Relaxed structures from a DFT study of C on Si's site near the interface of SiO2 on the polar faces of 4H-SiC

They can include metastable forms and reference structures, such as a clean host or a free molecule. Learned potentials proposed many of the starting structures, and made any amorphous part.

A periodic cell (C92H8O63Si119, charge +2), relaxed in HSE06:
282
Lattice="11.0972 0 0 -0.4268 11.089 0 -0.8096 0.6209 25.9901" pbc="T T T"
C 4.055 4.646 0.521
C 3.158 7.636 0.632
C 4.932 1.646 0.672
C 0.966 5.313 0.742
C 6.149 6.877 0.72
C 8.269 9.045 0.723
C 10.848 0.128 0.79
C 7.96 1.059 0.756
C 1.884 2.395 0.784
C 10.01 3.064 0.815
C 7.029 3.904 0.801
C 9.182 6.082 0.822
C 0.179 8.304 0.826
C 5.301 9.831 0.803
C 2.315 10.575 0.781
Si 3.626 2.911 1.248
Si 2.748 5.865 1.181
Si 5.732 5.144 1.306
Si 4.868 8.099 1.339
Si 7.03 10.34 1.288
Si 1.457 0.675 1.398
Si 6.594 2.19 1.369
Si 0.603 3.593 1.402
Si 8.735 4.334 1.406
Si 7.849 7.335 1.361
Si 1.892 8.832 1.356
Si 9.977 9.514 1.393
Si 4.031 11.057 1.379
Si 9.63 1.378 1.518
Si -0.229 6.599 1.452
C 2.75 5.86 3.142
C 3.621 2.914 3.182
C 5.727 5.129 3.214
C 4.875 8.088 3.232
C 7.033 10.328 3.212
C 1.469 0.683 3.282
C 6.594 2.168 3.26
C 0.619 3.626 3.284
C 8.734 4.375 3.284
C -0.223 6.588 3.31
C 7.874 7.335 3.252
C 1.905 8.82 3.251
C 9.998 9.537 3.28
C 4.035 11.051 3.263
C 9.601 1.404 3.356
Si 2.342 4.142 3.828
Si 4.447 6.358 3.831
Si 6.59 8.588 3.842
Si 6.171 0.445 3.871
Si 3.186 1.195 3.865
Si 0.212 1.911 3.929
Si 8.299 2.652 3.9
Si 5.309 3.406 3.852
Si 10.444 4.861 3.902
Si 7.437 5.612 3.864
Si 1.497 7.087 3.86
Si 9.58 7.82 3.898
Si 3.606 9.322 3.873
Si 0.618 10.041 3.889
Si 8.725 10.766 3.909
C 2.347 4.144 5.747
C 4.457 6.364 5.746
C 6.173 0.436 5.773
C 3.188 1.19 5.776
C 0.206 1.914 5.808
C 8.3 2.654 5.789
C 5.316 3.403 5.76
C 10.445 4.867 5.788
C 7.444 5.617 5.767
C 1.494 7.09 5.765
C 9.584 7.824 5.791
C 6.592 8.584 5.755
C 3.61 9.321 5.778
C 0.621 10.045 5.793
C 8.726 10.773 5.798
Si 1.486 0.686 6.403
Si 9.584 1.417 6.383
Si 6.588 2.161 6.377
Si 3.616 2.912 6.387
Si 0.645 3.646 6.379
Si 8.731 4.384 6.381
Si 5.732 5.133 6.367
Si 2.766 5.862 6.383
Si -0.216 6.595 6.377
Si 7.866 7.348 6.372
Si 4.888 8.086 6.376
Si 1.909 8.814 6.39
Si 10.01 9.548 6.405
Si 7.018 10.297 6.397
Si 4.041 11.044 6.392
C 1.487 0.689 8.302
C 9.586 1.417 8.264
C 6.585 2.155 8.27
C 3.621 2.907 8.296
C 0.653 3.646 8.265
C 8.736 4.386 8.275
C 5.733 5.139 8.265
C 2.767 5.861 8.292
C -0.212 6.6 8.268
C 7.865 7.359 8.268
C 4.894 8.088 8.295
C 1.911 8.816 8.293
C 10.01 9.554 8.308
C 7.022 10.307 8.309
C 4.042 11.042 8.305
Si 10.049 3.131 8.846
Si 6.998 3.885 8.842
Si 9.162 6.142 8.85
Si 7.884 0.957 8.896
Si 4.889 1.677 8.937
Si 1.918 2.421 8.92
Si 4.041 4.628 8.919
Si 1.06 5.362 8.903
Si 6.173 6.853 8.903
Si 3.19 7.584 8.912
Si 0.204 8.318 8.901
Si 8.295 9.068 8.916
Si 5.317 9.812 8.917
Si 2.337 10.541 8.912
Si -0.656 11.29 8.901
C 10.063 3.12 10.715
C 6.99 3.877 10.702
C 9.154 6.156 10.722
C 7.891 0.971 10.817
C 1.92 2.425 10.833
C 4.051 4.625 10.836
C 1.064 5.353 10.813
C 6.173 6.856 10.832
C 3.196 7.586 10.836
C 0.2 8.311 10.801
C 2.338 10.539 10.811
C -0.658 11.295 10.8
C 4.89 1.671 10.88
C 8.285 9.08 10.863
C 5.331 9.817 10.87
Si 8.739 4.374 11.107
Si 1.484 0.694 11.399
Si 9.609 1.453 11.437
Si 6.609 2.201 11.446
Si 0.618 3.634 11.449
Si 5.776 5.107 11.407
Si 2.769 5.847 11.445
Si -0.236 6.566 11.384
Si 4.897 8.083 11.416
Si 1.899 8.819 11.417
Si 10.031 9.567 11.378
Si 7.034 10.356 11.368
Si 3.607 2.919 11.502
Si 7.874 7.33 11.459
Si 4.021 11.027 11.472
C 8.761 4.316 12.833
C 9.992 9.564 13.248
O 7.081 10.63 13.174
C 1.494 0.678 13.259
C 5.837 5.089 13.296
C -0.226 6.5 13.277
C 1.871 8.803 13.3
C 9.599 1.442 13.438
C 6.634 2.203 13.399
C 0.574 3.615 13.402
C 2.78 5.838 13.351
C 7.993 7.194 13.428
C 4.863 8.017 13.413
C 4.063 10.974 13.404
C 3.594 2.925 13.473
Si 9.721 7.789 13.826
Si 8.387 2.867 13.898
Si 10.221 4.77 13.852
Si 7.672 5.364 13.853
Si 4.51 6.215 13.949
Si 1.451 7.059 13.901
Si 0.61 10.068 13.889
Si 8.737 10.793 13.887
Si 6.163 0.506 13.96
Si 3.172 1.156 13.965
Si 0.25 1.875 13.998
Si 5.35 3.428 13.988
C 6.077 8.174 14.02
Si 2.239 4.183 14.056
Si 3.501 9.258 14.077
C 7.235 8.067 14.543
C 8.762 4.356 15.163
H 1.284 7.136 15.344
O 8.467 10.378 15.437
O 9.711 7.94 15.451
O 0.632 10.233 15.527
O 5.761 11.371 15.54
O 2.971 0.989 15.582
O 0.458 1.677 15.649
O 5.516 3.636 15.612
O 4.738 6.145 15.564
O 1.969 4.487 15.657
O 3.326 8.925 15.668
Si 8.419 8.806 15.895
Si 1.537 0.55 16.229
H 8.751 4.38 16.248
Si 5.159 4.912 16.553
Si 6.237 0.633 17.14
Si 2.361 5.118 17.115
O 2.383 6.738 17.095
Si 3.045 8.218 17.144
H 10.455 1.841 17.174
O 7.468 1.652 17.299
O 3.845 4.561 17.406
O 8.334 8.689 17.455
O 4.89 1.371 17.661
O 6.24 5.312 17.666
O 4.51 8.107 17.792
O 1.243 11.508 17.815
O 10.012 1.474 17.944
O 6.017 10.284 17.855
O 2.082 9.115 18.067
O 1.483 4.545 18.334
Si 8.595 2.083 18.383
O 8.686 3.707 18.459
O 8.881 6.393 18.667
Si 5.513 8.984 18.701
Si 8.266 7.876 18.863
Si 1.471 10.338 18.95
Si 4.564 2.148 19.066
O 3.018 2.578 19.222
O 6.681 7.973 19.167
O 5.528 3.398 19.28
Si 5.876 4.969 19.263
Si 8.687 4.984 19.464
O 0.045 10.053 19.612
Si 1.902 3.659 19.653
O 8.148 1.403 19.771
H 4.806 5.808 19.788
O 9.051 8.618 20.027
O 4.761 9.494 20.007
O 7.223 5.126 20.139
O 4.985 1.102 20.206
O 0.562 2.928 20.184
O 2.476 10.681 20.181
O 9.81 4.768 20.587
Si 10.056 9.655 20.74
Si 4.029 10.753 20.683
O 2.449 4.606 20.872
Si 8.655 1.116 21.278
Si -0.492 3.529 21.275
O 9.189 10.9 21.288
O 9.557 2.394 21.709
O 1.055 6.648 21.746
O -0.292 8.929 21.97
O 7.333 0.929 22.206
Si 1.66 5.203 22.172
O 4.503 10.701 22.222
O 0.42 4.168 22.467
Si 0.193 7.601 22.731
Si 5.614 11.532 23.08
O 9.978 6.766 23.215
O 2.527 5.471 23.51
O 5.217 1.572 23.852
O 1.149 7.945 23.999
O 8.825 4.47 24.141
O 9.749 2.044 24.344
O 4.14 3.71 24.259
O 5.066 6.01 24.331
O 3.93 8.203 24.287
O 6.675 8.255 24.314
O 6.157 10.654 24.307
O 2.623 1.603 24.397
O 2.376 10.136 24.356
O 8.706 10.392 24.367
O -0.005 11.263 24.36
Si 9.59 5.882 24.501
Si 3.678 5.18 24.62
Si 4.08 2.214 24.774
Si 5.31 7.53 24.839
Si 2.429 8.577 24.763
Si 7.311 9.684 24.856
Si 1.495 11.341 24.926
Si 9.627 11.643 24.914
Si 8.79 3.131 25.079
O -0.096 5.684 25.321
O 7.442 2.152 25.372
O 8.562 6.78 25.383
H 0.993 3.024 25.68
H 6.249 4.512 25.696
H -0.651 8.879 25.722
H 4.462 10.466 25.7

A periodic cell (C92H8O63Si119, charge +1, net moment 1 μB), relaxed in HSE06:
282
Lattice="11.0972 0 0 -0.4268 11.089 0 -0.8096 0.6209 25.9901" pbc="T T T"
C 4.058 4.639 0.517
C 3.165 7.63 0.639
C 7.963 1.053 0.75
C 4.935 1.638 0.665
C 0.969 5.305 0.739
C 6.153 6.869 0.718
C 8.272 9.038 0.718
C 10.851 0.12 0.785
C 1.886 2.386 0.779
C 10.013 3.057 0.81
C 7.032 3.897 0.796
C 9.185 6.075 0.818
C 0.182 8.296 0.822
C 5.305 9.823 0.797
C 2.318 10.567 0.777
Si 3.627 2.903 1.245
Si 2.751 5.857 1.182
Si 5.734 5.136 1.305
Si 4.873 8.092 1.342
Si 7.034 10.333 1.285
Si 1.459 0.667 1.397
Si 6.596 2.182 1.365
Si 0.606 3.585 1.401
Si 8.737 4.327 1.403
Si -0.226 6.591 1.45
Si 7.853 7.328 1.359
Si 1.894 8.825 1.357
Si 9.98 9.506 1.391
Si 4.034 11.049 1.375
Si 9.633 1.371 1.515
C 2.75 5.85 3.138
C 3.62 2.904 3.175
C 5.726 5.119 3.208
C 7.875 7.326 3.245
C 4.876 8.079 3.229
C 1.904 8.811 3.248
C 7.034 10.319 3.206
C 1.469 0.673 3.278
C 6.594 2.158 3.252
C 0.619 3.616 3.28
C 8.735 4.365 3.277
C -0.222 6.578 3.305
C 9.999 9.528 3.275
C 4.035 11.042 3.256
C 9.602 1.395 3.35
Si 5.308 3.394 3.848
Si 2.342 4.133 3.829
Si 4.446 6.349 3.83
Si 6.59 8.579 3.841
Si 6.17 0.435 3.869
Si 3.185 1.185 3.865
Si 0.212 1.902 3.93
Si 8.298 2.641 3.898
Si 10.445 4.851 3.901
Si 7.436 5.602 3.861
Si 1.497 7.078 3.86
Si 9.58 7.81 3.896
Si 3.606 9.313 3.873
Si 0.618 10.031 3.89
Si 8.726 10.756 3.908
C 2.345 4.133 5.743
C 4.452 6.353 5.738
C 6.588 8.574 5.745
C 6.17 0.424 5.765
C 3.185 1.178 5.772
C 0.204 1.905 5.806
C 8.297 2.641 5.781
C 5.311 3.388 5.75
C 10.443 4.857 5.782
C 7.44 5.605 5.756
C 1.492 7.08 5.76
C 9.583 7.814 5.782
C 3.606 9.311 5.771
C 0.62 10.035 5.79
C 8.724 10.761 5.792
Si 1.483 0.674 6.407
Si 9.581 1.405 6.384
Si 6.584 2.147 6.374
Si 3.612 2.899 6.388
Si 0.642 3.637 6.383
Si 8.727 4.372 6.376
Si 5.726 5.118 6.359
Si 2.762 5.852 6.388
Si -0.218 6.586 6.378
Si 7.863 7.337 6.365
Si 4.883 8.076 6.374
Si 1.907 8.803 6.396
Si 10.008 9.537 6.406
Si 7.015 10.285 6.396
Si 4.038 11.031 6.395
C 5.721 5.118 8.244
C 7.858 7.347 8.249
C 1.482 0.676 8.302
C 9.582 1.404 8.26
C 6.579 2.138 8.261
C 3.613 2.891 8.291
C 0.647 3.639 8.264
C 8.73 4.372 8.26
C 2.758 5.852 8.291
C -0.216 6.592 8.261
C 4.888 8.076 8.278
C 1.908 8.803 8.293
C 10.007 9.542 8.301
C 7.016 10.294 8.298
C 4.038 11.025 8.302
Si 10.043 3.12 8.845
Si 6.989 3.87 8.829
Si 9.157 6.13 8.835
Si 7.879 0.94 8.896
Si 4.882 1.66 8.938
Si 1.909 2.409 8.926
Si 4.029 4.614 8.917
Si 1.05 5.357 8.915
Si 6.16 6.834 8.88
Si 3.192 7.574 8.927
Si 0.2 8.309 8.91
Si 8.291 9.057 8.91
Si 5.315 9.792 8.926
Si 2.333 10.528 8.921
Si -0.662 11.276 8.907
C 10.054 3.111 10.708
C 6.979 3.857 10.681
C 9.144 6.143 10.693
C 7.886 0.953 10.812
C 1.904 2.413 10.835
C 4.027 4.609 10.826
C 1.042 5.356 10.827
C 6.156 6.819 10.769
C 3.207 7.576 10.842
C 0.195 8.305 10.807
C 8.278 9.062 10.839
C 2.335 10.525 10.814
C -0.668 11.281 10.803
C 4.881 1.653 10.872
C 5.332 9.79 10.865
Si 8.726 4.366 11.089
Si 1.476 0.677 11.407
Si 9.601 1.447 11.439
Si 6.601 2.185 11.435
Si 5.758 5.086 11.383
Si -0.272 6.571 11.404
Si 7.836 7.3 11.405
Si 1.907 8.8 11.432
Si 10.014 9.551 11.392
Si 7.032 10.334 11.374
Si 3.594 2.901 11.502
Si 0.603 3.632 11.457
Si 2.756 5.847 11.456
Si 4.931 8.04 11.478
Si 4.027 11.001 11.477
C 8.733 4.33 12.813
O 7.093 10.616 13.182
C 1.483 0.659 13.265
C 5.797 5.043 13.262
C -0.34 6.549 13.303
C 7.75 7.246 13.319
C 1.91 8.787 13.311
C 9.964 9.556 13.262
C 9.59 1.461 13.428
C 6.626 2.189 13.372
C 0.554 3.628 13.41
C 2.757 5.852 13.356
C 5.058 7.973 13.411
C 4.078 10.948 13.403
C 3.574 2.9 13.467
Si 10.177 4.794 13.849
Si 7.608 5.392 13.792
Si 9.497 7.808 13.847
Si 6.17 0.495 13.946
Si 8.361 2.885 13.88
Si 4.534 6.245 13.919
Si 1.394 7.07 13.905
Si 0.617 10.032 13.894
Si 8.745 10.815 13.905
Si 3.173 1.12 13.964
Si 0.244 1.876 13.997
Si 5.331 3.401 13.965
C 6.52 7.978 14.018
Si 2.234 4.187 14.05
Si 3.64 9.164 14.064
C 8.704 4.392 15.135
C 6.791 8.44 15.231
H 1.236 7.131 15.353
O 4.722 6.102 15.543
O 9.483 7.951 15.47
O 0.632 10.205 15.534
O 8.538 10.493 15.481
O 5.762 11.458 15.537
O 2.967 0.968 15.586
O 0.452 1.656 15.65
O 5.511 3.599 15.59
O 1.976 4.467 15.66
O 3.358 8.903 15.666
Si 8.352 8.959 16.068
Si 1.533 0.524 16.225
H 8.68 4.424 16.22
Si 5.162 4.882 16.521
Si 6.249 0.692 17.131
H 10.447 1.819 17.132
Si 2.386 5.107 17.104
O 2.42 6.723 17.093
Si 3.072 8.209 17.129
O 7.476 1.712 17.315
O 3.862 4.53 17.405
O 6.255 5.277 17.632
O 8.624 8.932 17.634
O 4.905 1.417 17.683
O 4.522 8.124 17.818
O 6.043 10.332 17.825
O 1.235 11.482 17.818
O 10.032 1.523 17.949
O 2.083 9.088 18.055
O 1.498 4.554 18.332
Si 8.618 2.134 18.383
O 8.715 3.759 18.463
O 8.941 6.465 18.672
Si 5.558 9.02 18.66
Si 8.364 7.965 18.907
Si 1.482 10.308 18.94
Si 4.571 2.181 19.09
O 6.757 8.023 19.068
Si 5.89 5.001 19.233
O 3.017 2.587 19.251
O 5.523 3.436 19.34
Si 8.71 5.051 19.45
O 0.069 10.015 19.643
Si 1.904 3.678 19.654
H 4.829 5.868 19.733
O 8.178 1.449 19.776
O 4.852 9.53 19.997
O 7.237 5.193 20.105
O 4.987 1.126 20.225
O 0.558 2.962 20.194
O 9.054 8.593 20.203
O 2.513 10.65 20.157
O 9.814 4.819 20.594
Si 4.061 10.755 20.666
Si 10.088 9.676 20.799
O 2.449 4.634 20.871
Si 8.677 1.153 21.28
Si -0.496 3.574 21.277
O 9.239 10.957 21.3
O 9.552 2.446 21.726
O 1.066 6.683 21.757
O -0.247 8.988 22.048
O 7.352 0.937 22.204
Si 1.665 5.231 22.169
O 4.52 10.698 22.214
O 0.42 4.206 22.472
Si 0.205 7.621 22.756
Si 5.628 11.534 23.069
O 9.984 6.779 23.22
O 2.538 5.484 23.508
O 5.226 1.572 23.845
O 1.154 7.923 24.037
O 8.832 4.467 24.136
O 9.754 2.038 24.342
O 4.133 3.705 24.252
O 5.074 6.003 24.33
O 3.935 8.196 24.29
O 6.678 8.252 24.311
O 6.167 10.655 24.298
O 2.631 1.591 24.39
O 2.378 10.124 24.355
O 8.712 10.384 24.364
O 0 11.259 24.358
Si 9.596 5.88 24.497
Si 3.682 5.177 24.618
Si 4.085 2.208 24.767
Si 5.316 7.523 24.84
Si 2.438 8.569 24.776
Si 7.315 9.681 24.852
Si 1.499 11.332 24.924
Si 9.632 11.637 24.912
Si 8.796 3.127 25.075
O -0.094 5.672 25.318
O 7.446 2.149 25.365
O 8.563 6.773 25.378
H 0.993 3.015 25.675
H 6.252 4.504 25.692
H -0.648 8.872 25.718
H 4.466 10.456 25.695

A periodic cell (C92H8O63Si119), relaxed in HSE06:
282
Lattice="11.0972 0 0 -0.4268 11.089 0 -0.8096 0.6209 25.9901" pbc="T T T"
C 4.058 4.636 0.514
C 3.163 7.625 0.63
C 7.965 1.049 0.745
C 4.935 1.637 0.661
C 0.969 5.301 0.734
C 6.153 6.865 0.711
C 8.272 9.033 0.712
C 10.851 0.116 0.78
C 1.887 2.384 0.775
C 10.015 3.053 0.805
C 7.033 3.893 0.789
C 9.184 6.07 0.814
C 0.181 8.292 0.816
C 5.305 9.82 0.792
C 2.318 10.563 0.773
Si 3.628 2.9 1.246
Si 2.75 5.853 1.181
Si 5.735 5.131 1.302
Si 4.873 8.088 1.337
Si 7.034 10.329 1.283
Si 1.459 0.664 1.395
Si 6.598 2.178 1.363
Si 0.608 3.581 1.4
Si 8.738 4.322 1.402
Si -0.226 6.586 1.447
Si 7.853 7.323 1.356
Si 1.894 8.82 1.353
Si 9.981 9.502 1.388
Si 4.035 11.046 1.373
Si 9.634 1.367 1.513
C 2.752 5.845 3.132
C 6.597 2.154 3.247
C 3.623 2.901 3.172
C 5.729 5.113 3.202
C 7.878 7.321 3.238
C 4.878 8.074 3.221
C 1.907 8.807 3.239
C 7.037 10.316 3.199
C 4.037 11.039 3.25
C 1.47 0.671 3.272
C 9.605 1.391 3.345
C 0.622 3.611 3.276
C 8.738 4.359 3.272
C -0.219 6.574 3.299
C 10.002 9.524 3.268
Si 2.344 4.129 3.831
Si 4.45 6.343 3.828
Si 6.593 8.574 3.837
Si 6.173 0.432 3.867
Si 3.187 1.182 3.864
Si 0.213 1.898 3.932
Si 8.301 2.636 3.9
Si 5.312 3.389 3.85
Si 10.447 4.846 3.901
Si 7.439 5.597 3.859
Si 1.5 7.074 3.858
Si 9.584 7.806 3.893
Si 3.609 9.309 3.87
Si 0.622 10.028 3.887
Si 8.729 10.753 3.906
C 5.317 3.382 5.749
C 2.348 4.129 5.741
C 7.446 5.598 5.748
C 4.457 6.345 5.73
C 6.594 8.568 5.734
C 6.174 0.42 5.757
C 3.188 1.177 5.764
C 0.205 1.901 5.804
C 8.301 2.635 5.779
C 10.447 4.853 5.778
C 1.499 7.076 5.753
C 9.59 7.81 5.773
C 3.612 9.307 5.761
C 0.628 10.032 5.779
C 8.729 10.758 5.784
Si 1.487 0.672 6.408
Si 9.582 1.399 6.394
Si 6.59 2.139 6.383
Si 3.618 2.896 6.392
Si 0.644 3.633 6.389
Si 8.731 4.365 6.38
Si 5.733 5.112 6.362
Si 2.768 5.848 6.389
Si -0.211 6.582 6.377
Si 7.869 7.33 6.36
Si 4.889 8.069 6.368
Si 1.915 8.801 6.394
Si 10.018 9.535 6.4
Si 7.02 10.281 6.394
Si 4.041 11.03 6.391
C 5.732 5.112 8.243
C 7.868 7.338 8.231
C 1.487 0.676 8.296
C 9.581 1.396 8.266
C 6.588 2.127 8.266
C 3.62 2.89 8.29
C 0.65 3.635 8.267
C 8.736 4.364 8.258
C 2.767 5.848 8.287
C -0.205 6.588 8.253
C 4.895 8.068 8.258
C 1.919 8.801 8.284
C 10.023 9.541 8.28
C 7.021 10.284 8.281
C 4.041 11.027 8.284
Si 6.997 3.859 8.842
Si 9.166 6.125 8.83
Si 7.878 0.915 8.925
Si 4.889 1.656 8.944
Si 1.916 2.408 8.93
Si 10.044 3.113 8.859
Si 4.041 4.613 8.922
Si 1.061 5.354 8.919
Si 6.171 6.833 8.878
Si 3.204 7.572 8.923
Si 0.21 8.307 8.904
Si 8.307 9.052 8.89
Si 5.315 9.787 8.912
Si 2.34 10.529 8.917
Si -0.656 11.273 8.91
C 10.052 3.103 10.722
C 6.989 3.844 10.692
C 9.161 6.138 10.681
C 7.881 0.91 10.843
C 1.914 2.419 10.834
C 4.046 4.615 10.827
C 1.062 5.354 10.829
C 6.173 6.828 10.764
C 3.221 7.577 10.834
C 0.212 8.304 10.792
C 8.312 9.052 10.772
C 5.316 9.787 10.805
C 2.338 10.532 10.803
C -0.66 11.284 10.799
C 4.886 1.654 10.871
Si 8.733 4.369 11.1
Si 1.481 0.683 11.408
Si 5.781 5.095 11.389
Si -0.253 6.573 11.396
Si 7.869 7.326 11.374
Si 1.92 8.806 11.422
Si 10.028 9.55 11.387
Si 7.023 10.249 11.431
Si 9.589 1.428 11.459
Si 6.612 2.156 11.462
Si 3.609 2.907 11.504
Si 0.608 3.631 11.464
Si 2.781 5.857 11.464
Si 4.944 8.07 11.468
Si 4.034 10.999 11.477
C 8.727 4.383 12.825
C 1.486 0.685 13.263
C 5.829 5.072 13.27
C -0.306 6.554 13.292
C 7.788 7.415 13.275
C 1.934 8.801 13.295
C 10.044 9.566 13.258
C 6.999 10.093 13.323
C 9.566 1.446 13.431
C 6.634 2.141 13.398
C 0.565 3.639 13.415
C 2.818 5.897 13.369
C 5.136 8.105 13.419
C 4.033 10.981 13.399
C 3.591 2.928 13.462
Si 7.618 5.497 13.801
Si 9.556 7.841 13.814
C 6.7 8.533 13.832
Si 8.349 2.904 13.878
Si 10.19 4.815 13.85
Si 4.632 6.34 13.933
Si 1.425 7.093 13.894
Si 0.652 10.048 13.881
Si 8.71 10.736 13.907
Si 6.188 0.355 13.975
Si 3.172 1.152 13.959
Si 0.222 1.872 13.991
Si 5.36 3.401 13.969
Si 2.264 4.216 14.043
Si 3.646 9.212 14.04
C 8.714 4.439 15.138
H 1.244 7.162 15.339
O 6.859 8.533 15.259
O 9.447 7.917 15.441
O 0.684 10.213 15.525
O 8.649 10.465 15.532
O 6.066 0.375 15.591
O 2.956 1.035 15.586
O 0.423 1.652 15.65
O 5.517 3.628 15.598
O 4.823 6.169 15.56
O 3.362 8.925 15.649
O 1.993 4.491 15.656
Si 8.309 8.938 15.987
Si 1.534 0.547 16.21
H 8.701 4.475 16.224
Si 5.191 4.916 16.523
H 10.385 1.741 17.089
Si 2.396 5.141 17.092
O 2.421 6.755 17.079
Si 3.076 8.241 17.107
Si 6.199 0.692 17.155
O 7.426 1.722 17.33
O 3.876 4.582 17.4
O 8.43 8.826 17.562
O 4.863 1.416 17.735
O 6.265 5.276 17.669
O 4.516 8.143 17.817
O 1.225 11.507 17.809
O 9.995 1.516 17.943
O 6.021 10.356 17.898
O 2.094 9.117 18.051
O 1.506 4.591 18.326
Si 8.584 2.124 18.38
O 8.687 3.746 18.499
O 8.882 6.445 18.694
Si 5.523 9.031 18.696
Si 8.283 7.938 18.895
Si 1.472 10.332 18.924
Si 4.537 2.19 19.123
O 6.692 8.02 19.169
O 2.982 2.598 19.258
Si 5.86 5.007 19.256
O 5.478 3.449 19.379
Si 8.665 5.037 19.479
Si 1.882 3.703 19.642
O 0.054 10.027 19.617
H 4.803 5.887 19.744
O 8.155 1.439 19.78
O 4.781 9.531 20.021
O 7.199 5.178 20.149
O 9.039 8.615 20.132
O 0.527 2.996 20.175
O 2.471 10.68 20.171
O 4.943 1.15 20.28
O 9.773 4.827 20.627
Si 4.017 10.769 20.688
Si 10.069 9.674 20.759
O 2.435 4.638 20.875
Si 8.665 1.143 21.275
Si -0.519 3.579 21.278
O 9.225 10.947 21.294
O 9.546 2.434 21.724
O 1.053 6.678 21.754
O -0.275 8.973 22.01
O 7.343 0.927 22.207
Si 1.651 5.228 22.172
O 4.494 10.697 22.235
O 0.407 4.202 22.475
Si 0.19 7.624 22.741
Si 5.617 11.531 23.071
O 9.975 6.78 23.218
O 2.524 5.485 23.512
O 5.23 1.577 23.852
O 1.143 7.939 24.018
O 8.834 4.462 24.131
O 4.12 3.703 24.244
O 9.76 2.035 24.339
O 5.067 5.999 24.323
O 3.929 8.188 24.282
O 6.673 8.249 24.303
O 6.16 10.651 24.298
O 2.629 1.587 24.386
O 2.38 10.123 24.353
O 8.708 10.384 24.358
O -0.001 11.251 24.354
Si 9.594 5.877 24.493
Si 3.674 5.175 24.616
Si 4.081 2.208 24.767
Si 5.312 7.519 24.834
Si 2.432 8.566 24.768
Si 7.311 9.678 24.848
Si 1.498 11.328 24.923
Si 9.632 11.633 24.908
Si 8.8 3.123 25.073
O -0.094 5.674 25.312
O 7.451 2.144 25.36
O 8.558 6.766 25.373
H 0.996 3.014 25.671
H 6.254 4.5 25.685
H -0.648 8.866 25.712
H 4.465 10.454 25.69
